Relaxed point defects in CO2 (R-3c)

Each is one defect in a periodic cell, named by the atoms that it adds and removes. Nearby atoms may have rearranged, and its site needn't be the most stable one. Unless it was free, the lattice is the bulk crystal's, which may come from another functional.

One interstitial H atom (C16HO32, charge -1), loosely relaxed in r2SCAN+rVV10:
49
Lattice="-4.8357 -8.3756 0 -9.6713 0 0 0 -5.5837 -7.9758" pbc="T T T"
C -14.452 -13.905 -7.925
O -12.269 -12.184 -7.591
O -9.495 -8.608 -7.485
O -7.494 -12.746 -7.057
O -4.747 -8.26 -7.061
C -12.204 -11.205 -6.955
C -8.57 -9.052 -6.931
C -3.708 -4.864 -6.903
O -9.525 -5.718 -6.778
O -4.775 -5.315 -6.786
O -7.627 -9.513 -6.416
O -12.138 -10.229 -6.322
C -4.74 -8.437 -5.905
O -2.404 -7.184 -5.684
O -5.108 -11.467 -5.535
O -7.019 -6.779 -5.407
O -9.608 -11.211 -5.034
C -7.039 -5.676 -5.027
C -6.019 -11.755 -4.863
O -4.795 -8.662 -4.762
C -11.334 -7.403 -4.743
O -7.08 -4.572 -4.651
O -10.25 -7.892 -4.491
O -2.086 -3.663 -4.184
O -4.228 -5.846 -3.981
C -4.773 -2.981 -3.878
O -7.554 -9.278 -3.509
O -12.24 -10.18 -3.398
O -11.964 -6.883 -3.307
C -3.379 -6.155 -3.155
O -9.515 -5.195 -3.196
C -13.289 -10.444 -2.963
C -7.508 -8.231 -3
O -4.774 -3.107 -2.716
O -7.443 -7.185 -2.483
O -9.502 -2.339 -2.524
H -3.446 -5.802 -2.102
C -9.668 -5.534 -2.092
O -9.914 -8.776 -1.58
O -7.199 -4.294 -1.378
O -4.864 -8.132 -1.099
O -2.291 -3.734 -1.093
C -6.062 -0.762 -1.075
O -9.794 -5.849 -0.974
C -6.224 -4.785 -0.96
C -2.343 -2.59 -0.868
O -2.394 -1.443 -0.663
O -7.047 -1.14 -0.568
O -5.256 -5.272 -0.532

One interstitial H atom (C32HO64, charge +1), loosely relaxed in r2SCAN+rVV10:
97
Lattice="0 11.1675 3.9879 9.6713 -5.5837 3.9879 9.6713 5.5837 -3.9879" pbc="T T T"
O 9.619 5.54 -2.802
O 7.435 4.01 -1.512
O 12.053 4.471 -1.444
O 9.363 8.236 -1.382
O 14.65 2.929 -0.958
C 8.313 3.414 -1.03
C 12.067 5.559 -1.016
O 4.728 2.859 -0.935
C 8.43 7.686 -0.941
O 9.681 11.184 -0.859
O 12.082 6.646 -0.59
O 9.191 2.81 -0.546
O 7.499 7.141 -0.497
C 14.525 8.406 0.048
C 9.659 16.708 0.02
O 7.18 10.091 0.437
O 6.812 1.209 0.477
O 2.381 1.705 0.502
O 11.841 1.714 0.539
O 5.11 5.457 0.534
O 14.776 5.542 0.526
O 11.831 9.527 0.506
O 9.995 13.884 0.504
O 16.544 1.121 0.578
C 15.719 4.944 0.866
O 9.69 5.556 0.866
C 7.177 11.159 0.911
O 9.377 0.08 0.984
C 15.606 0.599 1.037
C 5.871 0.704 0.954
C 2.41 2.762 1.002
C 11.972 2.789 0.986
C 6.044 4.924 0.989
C 10.917 9.006 1.01
C 10.932 13.354 0.956
O 4.818 8.388 1.1
O 16.672 4.345 1.183
O 14.515 8.451 1.214
O 4.952 0.174 1.44
O 12.102 3.857 1.436
O 6.98 4.391 1.443
O 7.195 12.219 1.404
O 11.857 12.809 1.419
O 14.664 0.075 1.49
O 2.426 3.824 1.486
O 9.995 8.503 1.526
H 8.703 -0.669 1.588
C 0.027 5.552 1.965
C 9.679 5.649 2.03
O 8.051 -1.357 2.365
O 16.985 7.271 2.447
O 9.364 2.811 2.544
O 2.683 6.745 2.499
O 12.366 6.78 2.474
O 7.246 7.375 2.489
O 4.556 11.019 2.511
O 14.168 11.115 2.544
O 11.769 -1.015 2.579
O 9.741 11.212 2.662
O 14.552 2.806 2.753
O 4.869 2.774 2.868
C 13.288 6.236 2.944
C 16.978 8.338 2.927
C 11.995 0.043 3.029
C 8.461 2.196 2.956
C 3.61 6.215 2.972
C 7.342 8.426 2.978
C 3.618 10.484 2.958
C 13.232 10.571 2.992
C 8.632 -2.128 3.071
O 9.663 5.744 3.195
O 7.573 1.546 3.351
O 4.536 5.686 3.448
O 14.207 5.693 3.415
O 16.974 9.401 3.408
O 2.684 9.953 3.414
O 12.294 10.035 3.442
O 12.191 1.104 3.467
O 7.443 9.485 3.475
O 9.177 -2.874 3.748
C 9.545 11.209 3.79
C 14.52 2.805 3.921
O 11.802 4.022 4.506
O 7.229 4.594 4.536
O 4.858 8.364 4.688
O 14.473 8.365 4.706
O 9.711 -0.086 4.783
O 10.01 8.361 4.766
C 10.899 3.451 4.976
C 7.261 5.667 4.989
C 10.943 7.71 5.052
O 9.992 2.878 5.439
O 7.297 6.747 5.439
O 11.866 7.073 5.359
C 4.907 8.433 5.853
C 14.44 8.403 5.873
O 9.699 5.567 6.827

One interstitial H atom (C32HO64, atomic moments summing to 0.6 μB), loosely relaxed in r2SCAN+rVV10:
97
Lattice="0 11.1675 3.9879 9.6713 -5.5837 3.9879 9.6713 5.5837 -3.9879" pbc="T T T"
O 9.64 5.629 -2.81
O 7.493 3.982 -1.463
O 12.127 4.501 -1.464
O 9.35 8.262 -1.392
C 8.42 3.444 -1.002
C 12.12 5.575 -1.003
C 8.419 7.705 -0.961
O 14.654 2.851 -0.886
O 9.667 11.177 -0.858
O 4.817 2.775 -0.83
O 9.346 2.903 -0.538
O 12.113 6.647 -0.54
O 7.49 7.157 -0.507
C 19.318 0.017 0.01
C 14.482 8.376 0.016
O 2.408 1.678 0.53
O 12.082 1.747 0.486
O 14.783 5.492 0.543
O 11.81 9.542 0.522
O 7.191 10.097 0.503
O 9.99 13.855 0.523
O 16.58 0.996 0.606
O 6.969 1.178 0.562
O 5.125 5.433 0.558
O 9.663 5.574 0.84
O 9.701 0.049 0.974
C 6.022 0.663 1.013
C 2.37 2.753 0.985
C 12.064 2.811 0.97
C 6.058 4.902 1.019
C 15.72 4.974 1.012
C 10.892 8.998 1
C 7.197 11.164 0.977
C 10.938 13.329 0.958
C 15.632 0.499 1.068
O 4.819 8.376 1.119
O 14.47 8.388 1.184
O 2.347 3.826 1.446
O 11.884 12.801 1.396
O 14.68 -0.003 1.526
O 5.079 0.143 1.466
O 12.046 3.875 1.452
O 6.99 4.37 1.479
O 16.655 4.457 1.482
O 9.966 8.483 1.495
O 7.206 12.229 1.456
H 8.614 -1.022 1.964
C 9.647 5.589 2.007
O 7.882 -1.452 2.466
O 12.05 -1.098 2.536
O 9.358 2.67 2.539
O 2.679 6.764 2.494
O 12.323 6.784 2.536
O 7.24 7.323 2.545
O 16.943 7.287 2.516
O 4.556 11.024 2.522
O 14.201 11.054 2.546
O 9.758 11.229 2.628
O 4.823 2.78 2.837
O 14.5 2.781 2.771
C 12.107 -0.021 2.986
C 8.422 2.156 3.013
C 3.595 6.226 2.979
C 13.244 6.239 3.002
C 7.32 8.401 2.984
C 16.945 8.354 2.99
C 3.622 10.49 2.979
C 13.268 10.513 2.994
O 9.632 5.604 3.174
C 8.358 -2.379 3.272
O 12.152 1.059 3.428
O 7.397 9.483 3.42
O 2.69 9.955 3.436
O 12.336 9.972 3.443
O 9.48 -2.741 3.482
O 7.489 1.632 3.48
O 4.512 5.69 3.464
O 14.166 5.694 3.468
O 16.946 9.42 3.466
C 9.731 11.221 3.79
C 14.495 2.786 3.939
O 11.799 3.99 4.514
O 7.205 4.488 4.527
O 9.986 8.283 4.548
O 9.682 0.011 4.781
O 14.473 8.329 4.811
O 4.935 8.394 4.754
C 10.876 3.451 4.984
C 7.207 5.56 4.992
C 10.895 7.722 5.018
O 9.952 2.911 5.452
O 7.211 6.632 5.454
O 11.811 7.158 5.473
C 9.667 0.011 5.949
C 4.959 8.413 5.922
C 14.479 8.344 5.978
O 9.656 5.554 6.819

B in place of one C atom (BC31O64, charge -1), loosely relaxed in r2SCAN+rVV10:
96
Lattice="0 11.1675 3.9879 9.6713 -5.5837 3.9879 9.6713 5.5837 -3.9879" pbc="T T T"
O 9.581 5.645 -2.793
C 4.836 2.784 -1.972
C 9.708 11.193 -1.96
C 14.429 2.881 -1.874
O 9.329 8.322 -1.526
O 7.535 3.975 -1.443
O 12.13 4.371 -1.369
C 8.437 3.41 -0.958
B 12.121 5.579 -0.999
C 8.437 7.752 -1.039
O 4.84 2.781 -0.806
O 9.697 11.212 -0.793
O 14.545 2.796 -0.716
O 12.115 6.786 -0.63
O 7.536 7.188 -0.551
O 9.33 2.84 -0.473
C 19.303 0.03 0.033
O 2.368 1.633 0.443
O 7.07 1.218 0.507
O 16.642 1.198 0.524
O 12.027 1.872 0.476
O 14.89 5.438 0.549
O 5.112 5.452 0.545
O 11.863 9.573 0.498
O 7.216 10.09 0.538
O 10.046 13.956 0.658
O 9.58 5.51 0.807
C 10.967 8.94 0.894
C 6.14 0.681 0.975
C 15.714 0.664 0.987
C 2.364 2.644 1.028
C 12.035 2.934 0.966
C 6.039 4.913 1.009
C 15.81 4.9 1.015
C 7.217 11.165 0.996
O 9.716 -0.025 1.133
O 14.39 8.255 1.054
O 4.833 8.375 1.146
C 10.967 13.383 1.095
O 10.043 8.371 1.329
O 5.218 0.144 1.441
O 14.787 0.125 1.45
O 2.358 3.705 1.52
O 12.04 3.946 1.548
O 6.966 4.378 1.472
O 16.74 4.363 1.484
O 7.217 12.239 1.453
O 11.86 12.747 1.494
C 9.632 5.546 1.969
O 7.531 -1.581 2.521
O 12.137 -1.076 2.537
O 9.39 2.654 2.541
O 7.274 7.296 2.534
O 16.952 7.303 2.53
O 14.207 11.014 2.505
O 2.676 6.796 2.551
O 12.326 6.837 2.596
O 4.544 11.012 2.569
O 4.873 2.78 2.716
O 14.513 2.8 2.799
O 9.697 11.118 2.786
C 8.46 -2.119 2.981
C 12.137 -0.001 2.992
C 8.46 2.117 2.998
C 3.603 6.262 3.018
C 13.27 6.285 2.998
C 7.278 8.369 2.995
C 16.95 8.376 2.99
C 3.596 10.464 2.984
C 13.273 10.485 2.963
O 9.674 5.582 3.14
O 9.39 -2.656 3.438
O 12.138 1.075 3.446
O 14.219 5.739 3.412
O 2.653 9.91 3.384
O 12.346 9.951 3.43
O 7.531 1.579 3.459
O 4.538 5.734 3.475
O 7.281 9.442 3.455
O 16.947 9.449 3.452
C 4.758 2.699 3.875
C 14.508 2.796 3.966
C 9.708 11.136 3.953
O 11.82 3.994 4.519
O 7.171 4.504 4.532
O 9.961 8.232 4.517
O 9.717 0.019 4.848
O 14.505 8.373 4.835
O 4.719 8.494 4.934
C 10.892 3.465 4.987
C 7.172 5.58 4.986
C 10.891 7.698 4.982
O 7.171 6.655 5.44
O 11.819 7.168 5.449
O 9.962 2.931 5.451
O 9.673 5.582 6.838

B in place of one C atom (BC31O64, atomic moments summing to 0.8 μB), relaxed in r2SCAN+rVV10:
96
Lattice="0 11.1675 3.9879 9.6713 -5.5837 3.9879 9.6713 5.5837 -3.9879" pbc="T T T"
O 9.667 5.588 -2.831
C 4.833 2.787 -1.987
C 14.464 2.814 -1.974
O 12.07 4.443 -1.477
O 9.395 8.273 -1.474
O 7.526 3.98 -1.438
C 8.449 3.429 -0.98
B 12.078 5.604 -0.974
C 8.472 7.723 -1.017
O 4.831 2.787 -0.82
O 14.452 2.84 -0.806
O 9.668 11.192 -0.831
O 7.548 7.174 -0.559
O 9.37 2.877 -0.522
O 12.088 6.764 -0.476
O 7.015 1.19 0.529
O 16.658 1.211 0.529
O 12.064 1.636 0.535
O 5.134 5.452 0.538
O 7.224 10.09 0.537
O 9.995 13.86 0.547
O 14.834 5.484 0.551
O 11.778 9.655 0.555
O 2.41 1.735 0.679
C 12.087 2.736 0.924
O 9.672 5.546 0.853
C 6.088 0.649 0.989
C 15.731 0.672 0.99
C 6.063 4.914 1
C 15.761 4.941 1.008
C 10.878 9.059 1
C 7.224 11.165 0.995
C 10.905 13.281 0.995
C 2.413 2.837 1.067
O 14.448 8.397 1.129
O 9.67 -0.023 1.168
O 4.84 8.378 1.161
O 12.111 3.838 1.314
O 5.161 0.107 1.447
O 9.974 8.47 1.448
O 11.814 12.698 1.439
O 14.802 0.134 1.451
O 2.415 3.938 1.454
O 6.99 4.376 1.462
O 16.687 4.398 1.467
O 7.223 12.239 1.453
C 9.663 5.564 2.02
O 7.52 -1.598 2.54
O 12.127 -1.076 2.533
O 9.389 2.663 2.526
O 12.346 6.743 2.505
O 2.684 6.802 2.527
O 7.283 7.292 2.531
O 16.949 7.313 2.529
O 14.207 11.03 2.533
O 4.546 11.057 2.538
O 4.832 2.759 2.783
O 14.513 2.794 2.813
O 9.67 11.143 2.821
C 8.452 -2.132 2.998
C 12.128 -0.001 2.99
C 8.458 2.129 2.985
C 13.278 6.22 2.976
C 3.611 6.262 2.987
C 7.283 8.366 2.991
C 16.951 8.386 2.99
C 3.616 10.527 3.004
C 13.279 10.489 2.99
O 9.657 5.578 3.188
O 12.129 1.073 3.447
O 7.526 1.594 3.444
O 4.54 5.721 3.445
O 14.21 5.695 3.446
O 12.352 9.947 3.449
O 9.383 -2.667 3.457
O 7.282 9.439 3.451
O 16.953 9.459 3.452
O 2.684 9.998 3.47
C 4.801 2.784 3.95
C 14.513 2.794 3.981
C 9.67 11.144 3.989
O 11.835 3.996 4.517
O 7.199 4.509 4.529
O 9.973 8.238 4.529
O 9.674 0.019 4.809
O 4.81 8.367 4.835
O 14.505 8.37 4.821
C 10.905 3.461 4.979
C 7.199 5.583 4.987
C 10.903 7.703 4.99
O 9.975 2.926 5.44
O 7.2 6.656 5.446
O 11.833 7.167 5.451
C 9.671 0.022 5.977
O 9.668 5.585 6.797
C 9.667 5.586 7.965

N in place of one O atom (C16NO31, charge -1), loosely relaxed in r2SCAN+rVV10:
48
Lattice="-4.8357 -8.3756 0 -9.6713 0 0 0 -5.5837 -7.9758" pbc="T T T"
C -9.597 -5.553 -7.921
O -9.413 -8.363 -7.601
O -11.914 -12.295 -7.534
O -7.396 -12.925 -7.245
C -8.584 -8.956 -7.031
O -4.694 -8.387 -7.013
C -12.091 -11.303 -6.94
C -3.547 -5.049 -6.862
O -9.429 -5.463 -6.771
O -7.726 -9.564 -6.522
O -4.593 -5.453 -6.538
O -12.266 -10.316 -6.347
C -4.668 -8.388 -5.844
N -2.324 -7.077 -5.555
O -5.29 -11.314 -5.467
O -7.101 -6.758 -5.503
O -9.755 -11.213 -5.151
C -11.02 -7.633 -5.147
C -7.193 -5.689 -5.047
C -6.192 -11.779 -4.891
O -4.768 -8.453 -4.68
O -10.023 -8.201 -4.732
O -7.281 -4.619 -4.586
O -2.257 -3.86 -4.306
C -9.681 -11.125 -3.992
O -7.37 -9.326 -3.608
O -4.452 -5.73 -3.509
O -12.328 -10.115 -3.404
C -7.361 -8.281 -3.094
C -3.56 -6.335 -3.053
O -9.739 -5.543 -3.108
C -8.493 -2.176 -2.998
O -4.764 -2.695 -2.827
O -7.329 -7.234 -2.574
O -9.494 -2.622 -2.59
O -12.379 -6.916 -2.508
C -9.614 -5.549 -1.949
O -9.906 -8.413 -1.472
O -6.883 -4.293 -1.47
O -2.371 -3.931 -1.185
O -4.915 -8.423 -1.101
C -10.817 -8.997 -1.037
C -5.996 -4.885 -0.994
C -2.453 -2.781 -0.983
O -9.482 -5.547 -0.787
O -2.537 -1.634 -0.8
O -6.891 -1.208 -0.599
O -5.106 -5.475 -0.522

N in place of one O atom (C16NO31, charge +1, atomic moments summing to 1.5 μB), loosely relaxed in r2SCAN+rVV10:
48
Lattice="-4.8357 -8.3756 0 -9.6713 0 0 0 -5.5837 -7.9758" pbc="T T T"
C -9.677 -5.589 -7.956
O -7.335 -12.856 -7.391
O -12.305 -12.35 -7.377
O -9.369 -8.287 -7.383
O -4.826 -8.383 -7.229
C -12.235 -11.253 -6.965
C -8.451 -8.887 -6.964
C -3.477 -4.976 -6.97
N -9.698 -5.577 -6.682
O -12.163 -10.166 -6.554
O -4.446 -5.466 -6.551
O -7.542 -9.481 -6.546
C -4.835 -8.37 -6.061
O -5.135 -11.404 -5.461
O -2.049 -7.123 -5.471
O -7.366 -6.577 -5.452
O -9.655 -11.165 -5.173
O -4.845 -8.357 -4.892
C -10.846 -7.699 -4.943
C -7.289 -5.529 -4.932
C -1.231 -3.518 -4.944
O -9.96 -8.261 -4.435
O -7.23 -4.478 -4.433
O -2.156 -4.025 -4.449
C -9.67 -11.164 -4.004
O -12.326 -9.939 -3.542
O -7.296 -9.496 -3.549
O -4.557 -5.674 -3.546
C -13.261 -10.436 -3.052
C -7.232 -8.439 -3.059
C -3.671 -6.25 -3.051
O -9.66 -5.593 -2.979
O -4.849 -2.787 -2.837
O -7.151 -7.383 -2.561
O -9.369 -2.541 -2.553
O -12.465 -6.841 -2.549
C -9.668 -5.585 -1.811
O -2.398 -3.892 -1.454
O -9.938 -8.493 -1.447
O -7.011 -4.367 -1.441
O -4.823 -8.388 -1.135
C -10.891 -9.023 -1.034
C -6.078 -4.933 -1.03
C -2.37 -2.802 -1.042
O -9.676 -5.576 -0.641
O -5.146 -5.508 -0.616
O -2.333 -1.707 -0.627
O -7.016 -1.172 -0.618

N in place of one O atom (C32NO63, atomic moments summing to 0.7 μB), loosely relaxed in r2SCAN+rVV10:
96
Lattice="0 11.1675 3.9879 9.6713 -5.5837 3.9879 9.6713 5.5837 -3.9879" pbc="T T T"
C 9.689 5.59 -3.952
O 9.743 5.602 -2.785
C 9.664 11.181 -1.917
O 9.325 8.295 -1.481
O 7.552 3.986 -1.442
O 12.162 4.493 -1.441
C 8.471 3.439 -0.972
C 12.137 5.577 -1.007
C 8.423 7.748 -0.982
O 4.898 2.764 -0.812
O 14.582 2.804 -0.803
O 9.719 11.185 -0.75
O 12.11 6.661 -0.573
O 9.389 2.89 -0.504
O 7.526 7.199 -0.475
C 9.678 -0.024 0.038
C 4.844 8.348 0.017
C 14.519 8.387 0.039
O 12.066 1.7 0.538
O 2.368 1.772 0.503
O 5.132 5.453 0.544
O 14.782 5.516 0.509
O 7.209 10.106 0.49
O 16.729 1.149 0.566
O 6.998 1.156 0.635
O 11.862 9.551 0.564
O 9.997 13.854 0.563
O 9.675 5.56 0.84
C 15.789 0.621 1.016
C 6.006 0.675 1.019
C 2.363 2.822 1.013
C 12.056 2.772 1.002
C 6.061 4.918 1.008
C 15.687 4.924 0.951
C 10.921 9.017 1.003
C 7.21 11.161 0.99
C 10.922 13.308 1.023
O 9.687 -0.035 1.207
O 4.863 8.352 1.185
O 14.517 8.385 1.207
O 5.009 0.199 1.398
O 16.587 4.328 1.396
O 9.979 8.484 1.442
O 14.849 0.095 1.466
O 12.047 3.844 1.465
O 2.356 3.874 1.521
O 6.99 4.383 1.47
O 7.213 12.218 1.487
O 11.845 12.761 1.482
C 4.871 -2.778 2.016
C 9.68 5.554 2.007
C 4.875 13.929 2.008
N 7.49 -1.471 2.478
O 9.34 2.637 2.528
O 2.695 6.802 2.544
O 12.339 6.761 2.493
O 4.525 11.052 2.484
O 12.145 -1.119 2.577
O 7.307 7.272 2.592
O 16.988 7.261 2.57
O 14.197 11.047 2.56
O 14.497 2.757 2.838
O 4.847 2.805 2.859
O 9.667 11.153 2.86
C 8.476 -2.033 2.955
C 12.127 -0.038 3.02
C 8.417 2.137 3.041
C 13.268 6.226 2.957
C 3.621 6.26 3.007
C 16.988 8.336 3.026
C 7.27 8.371 2.987
C 3.601 10.526 2.965
C 13.27 10.507 3.022
O 9.687 5.548 3.174
O 9.417 -2.575 3.414
O 14.197 5.691 3.419
O 7.232 9.471 3.379
O 2.675 9.998 3.443
O 12.097 1.045 3.452
O 7.492 1.631 3.539
O 4.546 5.717 3.469
O 16.987 9.41 3.483
O 12.344 9.967 3.485
O 11.844 3.96 4.523
O 7.222 4.514 4.534
O 9.973 8.243 4.494
O 14.522 8.345 4.829
O 4.826 8.389 4.838
O 9.608 0.009 4.893
C 10.889 7.676 4.947
C 10.915 3.432 4.995
C 7.206 5.579 5.012
O 11.804 7.112 5.402
O 9.986 2.904 5.466
O 7.192 6.645 5.489
O 9.633 5.583 6.845
